Relaxed structures: La0.5Bi0.5LuO3/Ba0.5Sr0.5Zr0.5Hf0.5O3 on La0.5Bi0.5LuO3(001)

Each layer is strained to the substrate's lattice, and an alloy is one ordered cell. In a superlattice, the layers' middles were held while the interfaces relaxed.

Bulk Ba0.5Sr0.5Zr0.5Hf0.5O3, strained in its (001) plane, started from a⁻a⁻c⁺ tilts (Ba0.5Sr0.5Zr0.5Hf0.5O3), relaxed in r2SCAN:
{"group": "P-1", "cell": {"a": 5.899, "b": 5.899, "c": 8.261, "alpha": 90.0, "beta": 90.01, "gamma": 90.0}, "sites": [["Ba", "2i", 0.0046, 0.496, 0.25], ["Hf", "1b", 0, 0, 0.5], ["Hf", "1e", 0.5, 0.5, 0], ["O", "2i", 0.0415, 0.0331, 0.7491], ["O", "2i", 0.2353, 0.737, 0.5029], ["O", "2i", 0.2371, 0.7354, 0.9969], ["O", "2i", 0.2684, 0.2295, 0.4641], ["O", "2i", 0.2705, 0.2317, 0.0359], ["O", "2i", 0.4723, 0.4534, 0.7509], ["Sr", "2i", 0.4915, 0.0058, 0.75], ["Zr", "1a", 0, 0, 0], ["Zr", "1h", 0.5, 0.5, 0.5]]}

Bulk Ba0.5Sr0.5Zr0.5Hf0.5O3, strained in its (001) plane, started from a⁻a⁻c⁻ tilts (Ba0.5Sr0.5Zr0.5Hf0.5O3), relaxed in r2SCAN:
{"group": "P-1", "cell": {"a": 5.899, "b": 5.899, "c": 8.261, "alpha": 90.0, "beta": 90.01, "gamma": 90.0}, "sites": [["Ba", "2i", 0.0046, 0.4959, 0.25], ["Hf", "1b", 0, 0, 0.5], ["Hf", "1e", 0.5, 0.5, 0], ["O", "2i", 0.0424, 0.0323, 0.7491], ["O", "2i", 0.2353, 0.7371, 0.502], ["O", "2i", 0.2369, 0.7352, 0.9978], ["O", "2i", 0.2684, 0.2295, 0.4641], ["O", "2i", 0.2706, 0.2316, 0.0359], ["O", "2i", 0.4714, 0.4541, 0.7509], ["Sr", "2i", 0.4919, 0.0061, 0.75], ["Zr", "1a", 0, 0, 0], ["Zr", "1h", 0.5, 0.5, 0.5]]}

A superlattice of the two layers (5 Ba, 6 Bi, 5 Hf, 7 La, 13 Lu, 72 O, 6 Sr and 6 Zr atoms), relaxed in r2SCAN:
120
Lattice="5.899 0 0 0 5.899 0 0.0012 0.0029 49.8724" pbc="T T T"
O 4.135 1.088 0.111
O 4.865 4.084 0.328
O 0.264 0.198 2.046
O 2.574 2.862 2.09
Ba 2.954 5.838 2.09
Sr 0.029 2.83 2.203
O 4.497 4.342 3.85
O 4.385 1.417 4.044
Zr 2.934 2.935 4.129
Hf 5.895 5.873 4.129
O 1.483 4.445 4.242
O 1.379 1.527 4.429
Ba 2.929 0.017 6.2
Sr 5.869 2.993 6.207
O 3.237 3.09 6.209
O 5.676 5.68 6.189
O 1.367 1.596 7.964
O 1.562 4.501 8.235
Zr 0 0.001 8.261
O 4.338 1.4 8.286
Hf 2.95 2.951 8.261
O 4.533 4.305 8.557
O 0.196 0.246 10.333
O 2.675 2.787 10.318
Sr 0.035 2.901 10.326
Ba 2.974 5.873 10.326
O 4.546 4.317 12.095
Hf 0.001 0.002 12.391
O 4.348 1.389 12.367
Zr 2.95 2.951 12.391
O 1.552 4.513 12.415
O 1.354 1.585 12.687
O 5.705 5.656 14.448
Ba 2.927 0.029 14.456
Sr 5.866 3.001 14.456
O 3.225 3.115 14.463
O 1.38 1.576 16.237
O 1.536 4.478 16.424
Hf 2.932 2.954 16.527
Zr 0.003 5.879 16.529
O 4.363 1.429 16.619
O 4.506 4.322 16.807
Sr 5.892 2.848 18.517
O 0.281 0.155 18.601
O 2.59 2.887 18.591
Ba 2.969 5.872 18.587
O 4.647 4.255 20.289
O 4.348 1.357 20.421
Hf 5.892 0.027 20.679
Zr 3.017 2.998 20.665
O 1.405 1.57 21.006
O 1.677 4.615 20.982
O 3.481 2.804 22.657
Sr 0.068 3.156 22.66
O 5.322 5.708 22.65
La 2.913 0.278 22.777
O 1.259 1.71 24.212
O 1.864 4.782 24.315
Lu 0.049 0.033 24.799
Lu 2.917 2.942 24.779
O 4.012 1.043 25.108
O 4.823 4.039 25.335
O 0.699 0.206 26.892
Bi 5.832 2.833 26.855
O 2.162 3.242 26.885
La 2.988 5.667 26.855
O 4.769 4.088 28.33
O 3.996 1.084 28.529
Lu 0.002 0.014 28.972
Lu 2.951 2.96 28.973
O 1.879 4.815 29.422
O 1.125 1.835 29.59
La 2.924 0.252 31.067
O 3.743 2.698 31.063
Bi 0.086 3.12 31.07
O 5.209 5.658 31.065
O 1.119 1.836 32.554
O 1.894 4.823 32.737
Lu 0.001 0.003 33.161
Lu 2.951 2.952 33.161
O 4.008 1.082 33.585
O 4.783 4.069 33.768
O 0.689 0.247 35.25
Bi 5.824 2.789 35.25
O 2.163 3.21 35.25
La 2.973 5.654 35.25
O 4.783 4.069 36.732
O 4.008 1.082 36.915
Lu 0.001 0.003 37.339
Lu 2.951 2.952 37.339
O 1.894 4.823 37.763
O 1.119 1.836 37.946
La 2.928 0.251 39.428
O 3.739 2.695 39.428
Bi 0.077 3.116 39.428
O 5.213 5.657 39.428
O 1.125 1.836 40.904
O 1.897 4.825 41.088
Lu 0.009 0.009 41.516
Lu 2.949 2.955 41.515
O 4.02 1.094 41.953
O 4.785 4.075 42.118
O 0.702 0.249 43.604
Bi 5.813 2.803 43.602
O 2.153 3.217 43.597
La 2.99 5.657 43.615
O 4.777 4.089 45.068
O 4.014 1.077 45.299
Lu 0.028 0.008 45.681
Lu 2.935 2.959 45.685
O 1.914 4.839 46.11
O 1.148 1.819 46.35
O 3.726 2.731 47.736
La 2.932 0.279 47.767
O 5.292 5.651 47.796
Bi 0.057 3.093 47.884
O 1.154 1.731 49.343
O 1.782 4.794 49.461
Zr 5.844 5.872 49.827
Lu 3.019 2.993 49.853
